Relaxed structures: Pm-3m SrTiO3(110) on Fd-3m La2Hf2O7(110)

4 cells of SrTiO3(110) on 1 of La2Hf2O7(110), with [001] along [1-10]; the film is strained by −2.7% and −2.7% in the plane and +1.8% along its normal. The learned potential PET-MAD placed the film on the substrate, for up to three pairs of terminations. DFT then relaxed up to 6 Å on each side of the interface, with the rest of the substrate held and the rest of the film rigid, and the same atoms of each slab alone.

The strained slab of Pm-3m SrTiO3(110) alone (84 O, 28 Sr and 28 Ti atoms), relaxed in r2SCAN+rVV10:
140
Lattice="7.5917 0 0 0 10.7363 0 0 0 33.6" pbc="T T F"
O 1.902 0.433 7.307
O 5.698 0.433 7.307
O 1.902 5.801 7.307
O 5.698 5.801 7.307
O 0.004 3.943 8.13
O 3.8 3.943 8.129
O 0.004 9.31 8.128
O 3.8 9.312 8.13
Ti 1.902 4.382 8.316
Ti 5.698 4.382 8.316
Ti 1.902 9.75 8.316
Ti 5.698 9.75 8.316
Sr 0.004 1.511 8.426
Sr 3.8 1.511 8.425
Sr 0.004 6.879 8.426
Sr 3.8 6.88 8.425
O 1.902 2.682 9.695
O 5.697 2.683 9.695
O 1.902 8.05 9.695
O 5.697 8.051 9.695
O 1.902 5.325 9.887
O 5.697 5.325 9.886
O 1.9 10.693 9.886
O 5.699 10.694 9.886
O 0.004 1.417 11.167
O 3.8 1.415 11.165
Ti 1.902 1.505 11.163
Ti 5.697 1.505 11.163
Sr 0.003 4.149 11.216
Sr 3.799 4.149 11.216
O 0.004 6.784 11.166
O 3.8 6.784 11.166
Ti 1.902 6.873 11.163
Ti 5.697 6.873 11.163
Sr 0.003 9.517 11.217
Sr 3.799 9.517 11.215
O 1.902 2.811 12.549
O 5.697 2.811 12.549
O 1.901 8.179 12.549
O 5.697 8.179 12.549
O 1.901 0.13 12.619
O 5.697 0.13 12.619
O 1.901 5.498 12.619
O 5.697 5.498 12.619
Sr 0.003 1.467 13.985
Sr 3.799 1.467 13.985
O 0.003 4.151 13.985
Ti 1.901 4.151 13.985
O 3.799 4.151 13.985
Ti 5.697 4.151 13.985
Sr 0.003 6.835 13.985
Sr 3.799 6.835 13.985
O 0.003 9.52 13.985
Ti 1.901 9.52 13.985
O 3.799 9.52 13.985
Ti 5.697 9.52 13.985
O 1.901 0.125 15.39
O 5.697 0.125 15.39
O 1.901 2.809 15.39
O 5.697 2.809 15.39
O 1.901 5.493 15.39
O 5.697 5.493 15.39
O 1.901 8.177 15.39
O 5.697 8.177 15.39
O 0.003 1.467 16.794
Ti 1.901 1.467 16.794
O 3.799 1.467 16.794
Ti 5.697 1.467 16.794
Sr 0.003 4.151 16.794
Sr 3.799 4.151 16.794
O 0.003 6.835 16.794
Ti 1.901 6.835 16.794
O 3.799 6.835 16.794
Ti 5.697 6.835 16.794
Sr 0.003 9.52 16.794
Sr 3.799 9.52 16.794
O 1.901 0.125 18.199
O 5.697 0.125 18.199
O 1.901 2.809 18.199
O 5.697 2.809 18.199
O 1.901 5.493 18.199
O 5.697 5.493 18.199
O 1.901 8.177 18.199
O 5.697 8.177 18.199
Sr 0.003 1.467 19.604
Sr 3.799 1.467 19.604
O 0.003 4.151 19.604
Ti 1.901 4.151 19.604
O 3.799 4.151 19.604
Ti 5.697 4.151 19.604
Sr 0.003 6.835 19.604
Sr 3.799 6.835 19.604
O 0.003 9.52 19.604
Ti 1.901 9.52 19.604
O 3.799 9.52 19.604
Ti 5.697 9.52 19.604
O 1.901 0.125 21.009
O 5.697 0.125 21.009
O 1.901 2.809 21.009
O 5.697 2.809 21.009
O 1.901 5.493 21.009
O 5.697 5.493 21.009
O 1.901 8.177 21.009
O 5.697 8.177 21.009
O 0.004 1.446 22.42
O 3.799 1.446 22.42
Ti 1.901 1.53 22.426
Ti 5.697 1.53 22.426
Sr 0.004 4.177 22.373
Sr 3.8 4.177 22.373
O 0.004 6.814 22.42
O 3.799 6.814 22.42
Ti 1.901 6.898 22.426
Ti 5.697 6.898 22.426
Sr 0.004 9.545 22.373
Sr 3.8 9.545 22.373
O 1.903 5.362 23.723
O 5.699 5.362 23.723
O 1.903 10.73 23.723
O 5.699 10.73 23.723
O 1.901 2.717 23.884
O 5.697 2.717 23.884
O 1.901 8.085 23.884
O 5.697 8.085 23.884
Sr 0.003 1.548 25.161
Sr 3.799 1.548 25.161
Sr 0.003 6.916 25.161
Sr 3.799 6.916 25.161
Ti 1.902 4.422 25.286
Ti 5.698 4.422 25.286
Ti 1.902 9.79 25.286
Ti 5.698 9.79 25.286
O 0.005 3.977 25.478
O 3.801 3.977 25.478
O 0.005 9.345 25.478
O 3.801 9.345 25.478
O 1.901 0.473 26.302
O 5.697 0.473 26.302
O 1.901 5.841 26.302
O 5.697 5.841 26.302
